Relaxed structures from a DFT study of Se on Si's site next to interstitial O in Si (Fd-3m)

They can include metastable forms, forms that only their symmetry keeps from distorting, and reference structures, such as a clean host or a free molecule. Many lattices were held, and may come from another functional. Learned potentials proposed many of the starting structures, and made any amorphous part.

A supercell with the defect (1 O, 1 Se and 63 Si atoms, charge +2), relaxed in r2SCAN:
65
Lattice="10.8884 0 0 0 0 10.8885 0 -10.8885 0" pbc="T T T"
Si 3.567 -2.379 0.52
Si 0.565 -10.123 0.723
Si 3.399 -7.485 0.685
Si 8.827 -7.467 0.684
Si 0.686 -4.776 0.696
Si 6.174 -4.84 0.652
Si 8.858 -2.053 0.68
Si 6.206 -10.138 0.751
O 2.875 -1.138 1.242
Si 2.039 -6.135 2.047
Si 4.881 -3.512 2.05
Si 10.215 -3.399 2.044
Si 7.504 -0.71 2.05
Si 4.709 -8.86 2.06
Si 10.143 -8.777 2.075
Si 7.499 -6.139 2.051
Si 1.819 -0.432 2.267
Si 8.83 -10.196 3.415
Si 0.657 -7.455 3.424
Si 6.124 -7.503 3.39
Si 3.389 -4.773 3.399
Si 8.843 -4.755 3.4
Si 6.11 -2.03 3.4
Si 3.355 -10.118 3.523
Si 0.623 -2.037 3.459
Si 7.486 -3.387 4.75
Si 2.004 -8.772 4.833
Si 7.478 -8.84 4.766
Si 4.768 -6.133 4.751
Si 10.196 -6.097 4.774
Si 2.04 -3.395 4.757
Si 4.738 -0.677 4.755
Si 10.177 -0.666 4.793
Si 0.666 -10.196 6.143
Si 6.12 -10.222 6.1
Si 3.397 -7.463 6.147
Si 8.85 -7.487 6.122
Si 0.684 -4.755 6.126
Si 6.145 -4.776 6.098
Si 3.405 -2.049 6.114
Si 8.846 -2.049 6.124
Si 4.753 -3.439 7.446
Si 7.526 -0.648 7.444
Si 4.801 -8.839 7.464
Si 10.204 -8.841 7.495
Si 2.032 -6.134 7.476
Si 7.501 -6.122 7.472
Si 10.221 -3.388 7.481
Si 2.034 -0.708 7.469
Si 6.272 -2.154 8.7
Si 3.335 -10.138 8.766
Si 0.694 -7.504 8.849
Si 6.139 -7.483 8.831
Si 3.43 -4.834 8.803
Si 8.877 -4.777 8.827
Si 8.868 -10.223 8.853
Si 0.68 -2.03 8.859
Si 2.029 -3.506 10.095
Se 4.88 -0.747 10.092
Si 7.504 -8.838 10.17
Si 4.773 -6.16 10.198
Si 10.223 -6.134 10.204
Si 7.527 -3.44 10.218
Si 10.214 -0.68 10.233
Si 2.027 -8.86 10.262

A supercell with the defect (1 O, 1 Se and 63 Si atoms, charge +2), relaxed in HSE06:
65
Lattice="10.8884 0 0 0 0 10.8885 0 -10.8885 0" pbc="T T T"
Si 3.567 -2.374 0.519
Si 0.565 -10.124 0.724
Si 6.205 -10.141 0.749
Si 3.4 -7.485 0.685
Si 8.827 -7.467 0.683
Si 0.687 -4.775 0.695
Si 6.174 -4.84 0.652
Si 8.859 -2.054 0.68
O 2.868 -1.146 1.246
Si 2.04 -6.134 2.046
Si 4.884 -3.511 2.049
Si 10.216 -3.399 2.044
Si 7.505 -0.712 2.05
Si 4.709 -8.859 2.06
Si 10.144 -8.777 2.074
Si 7.5 -6.139 2.051
Si 1.817 -0.433 2.268
Si 8.83 -10.196 3.415
Si 0.658 -7.455 3.423
Si 6.123 -7.503 3.391
Si 3.391 -4.773 3.398
Si 8.844 -4.756 3.4
Si 6.111 -2.031 3.402
Si 3.354 -10.118 3.523
Si 0.62 -2.037 3.462
Si 2.005 -8.771 4.833
Si 7.479 -8.84 4.765
Si 4.768 -6.132 4.752
Si 10.196 -6.098 4.774
Si 2.041 -3.396 4.756
Si 7.487 -3.387 4.75
Si 4.739 -0.676 4.755
Si 10.176 -0.665 4.795
Si 0.666 -10.196 6.143
Si 6.121 -10.222 6.1
Si 3.398 -7.463 6.149
Si 8.851 -7.488 6.122
Si 0.685 -4.756 6.125
Si 6.146 -4.776 6.098
Si 3.405 -2.05 6.113
Si 8.845 -2.049 6.126
Si 4.753 -3.438 7.445
Si 7.525 -0.647 7.445
Si 4.803 -8.838 7.464
Si 10.204 -8.841 7.495
Si 2.032 -6.134 7.476
Si 7.502 -6.122 7.471
Si 10.221 -3.389 7.48
Si 2.033 -0.71 7.467
Si 6.267 -2.151 8.704
Si 3.336 -10.14 8.767
Si 0.694 -7.504 8.85
Si 6.139 -7.484 8.831
Si 3.43 -4.834 8.802
Si 8.876 -4.777 8.827
Si 8.867 -10.223 8.852
Si 0.678 -2.032 8.857
Si 2.03 -3.505 10.092
Se 4.878 -0.741 10.093
Si 7.505 -8.838 10.169
Si 4.774 -6.16 10.198
Si 10.223 -6.133 10.205
Si 7.527 -3.439 10.218
Si 10.213 -0.679 10.231
Si 2.026 -8.858 10.262

A supercell with the defect (1 O, 1 Se and 63 Si atoms, charge +2), relaxed in PBEsol:
65
Lattice="10.8884 0 0 0 0 10.8885 0 -10.8885 0" pbc="T T T"
Si 3.569 -2.375 0.515
Si 0.557 -10.119 0.725
Si 6.205 -10.141 0.744
Si 3.398 -7.488 0.687
Si 8.822 -7.463 0.683
Si 0.684 -4.78 0.699
Si 6.17 -4.839 0.652
Si 8.857 -2.055 0.681
O 2.885 -1.097 1.219
Si 2.039 -6.137 2.048
Si 10.212 -3.403 2.043
Si 7.503 -0.71 2.049
Si 4.706 -8.868 2.058
Si 10.137 -8.77 2.078
Si 7.495 -6.137 2.054
Si 4.88 -3.511 2.056
Si 1.81 -0.429 2.272
Si 8.83 -10.199 3.414
Si 0.655 -7.453 3.426
Si 6.122 -7.511 3.385
Si 3.388 -4.778 3.403
Si 8.84 -4.754 3.402
Si 6.107 -2.026 3.402
Si 3.351 -10.117 3.529
Si 0.625 -2.048 3.458
Si 2.001 -8.766 4.838
Si 7.48 -8.84 4.764
Si 4.772 -6.138 4.75
Si 10.194 -6.095 4.777
Si 2.042 -3.4 4.76
Si 7.484 -3.382 4.75
Si 4.734 -0.678 4.756
Si 10.182 -0.667 4.789
Si 0.668 -10.2 6.143
Si 6.12 -10.222 6.096
Si 8.851 -7.488 6.122
Si 0.683 -4.754 6.13
Si 6.146 -4.776 6.096
Si 3.405 -2.053 6.117
Si 8.847 -2.047 6.123
Si 3.398 -7.461 6.153
Si 4.753 -3.442 7.447
Si 7.53 -0.64 7.439
Si 4.806 -8.839 7.465
Si 10.206 -8.842 7.493
Si 2.031 -6.133 7.48
Si 7.504 -6.119 7.47
Si 10.221 -3.384 7.482
Si 2.036 -0.709 7.47
Si 6.28 -2.157 8.692
Si 3.342 -10.14 8.768
Si 0.698 -7.51 8.85
Si 6.141 -7.479 8.829
Si 3.432 -4.835 8.808
Si 8.879 -4.776 8.826
Si 8.871 -10.223 8.853
Si 0.678 -2.027 8.86
Si 2.023 -3.507 10.095
Se 4.887 -0.752 10.086
Si 7.505 -8.838 10.166
Si 4.772 -6.164 10.201
Si 10.225 -6.138 10.201
Si 7.527 -3.442 10.219
Si 10.212 -0.681 10.235
Si 2.028 -8.866 10.264

A supercell with the defect (1 O, 1 Se and 63 Si atoms, charge +2), relaxed in RPBE:
65
Lattice="10.8884 0 0 0 0 10.8885 0 -10.8885 0" pbc="T T T"
Si 3.569 -2.386 0.515
Si 0.558 -10.119 0.724
Si 6.209 -10.137 0.749
Si 3.399 -7.488 0.686
Si 8.825 -7.463 0.682
Si 0.685 -4.779 0.697
Si 6.173 -4.841 0.651
Si 8.858 -2.054 0.68
O 2.879 -1.118 1.231
Si 2.04 -6.136 2.048
Si 10.213 -3.402 2.043
Si 7.504 -0.71 2.05
Si 4.708 -8.865 2.06
Si 10.139 -8.772 2.078
Si 7.497 -6.139 2.053
Si 4.883 -3.515 2.056
Si 1.805 -0.428 2.278
Si 8.83 -10.197 3.415
Si 0.656 -7.452 3.426
Si 6.121 -7.507 3.387
Si 3.389 -4.775 3.401
Si 8.841 -4.755 3.401
Si 6.109 -2.028 3.401
Si 3.352 -10.116 3.529
Si 0.619 -2.046 3.462
Si 4.77 -6.135 4.75
Si 7.485 -3.384 4.75
Si 2.002 -8.767 4.837
Si 7.479 -8.839 4.765
Si 10.195 -6.095 4.777
Si 2.041 -3.398 4.759
Si 4.737 -0.677 4.756
Si 10.178 -0.666 4.792
Si 0.666 -10.197 6.142
Si 6.121 -10.222 6.098
Si 8.85 -7.487 6.122
Si 0.684 -4.755 6.129
Si 6.146 -4.777 6.095
Si 3.405 -2.05 6.115
Si 8.846 -2.049 6.124
Si 3.399 -7.46 6.15
Si 4.752 -3.442 7.444
Si 7.53 -0.643 7.441
Si 4.805 -8.837 7.463
Si 10.204 -8.841 7.495
Si 2.031 -6.134 7.478
Si 7.502 -6.12 7.471
Si 10.221 -3.386 7.482
Si 2.034 -0.708 7.468
Si 6.28 -2.159 8.691
Si 3.337 -10.135 8.762
Si 0.696 -7.507 8.85
Si 6.141 -7.481 8.83
Si 3.432 -4.836 8.805
Si 8.879 -4.777 8.826
Si 8.87 -10.223 8.853
Si 0.679 -2.028 8.859
Si 2.023 -3.511 10.092
Se 4.886 -0.746 10.084
Si 7.506 -8.837 10.168
Si 4.772 -6.163 10.201
Si 10.224 -6.136 10.203
Si 7.528 -3.442 10.218
Si 10.213 -0.68 10.234
Si 2.026 -8.862 10.262
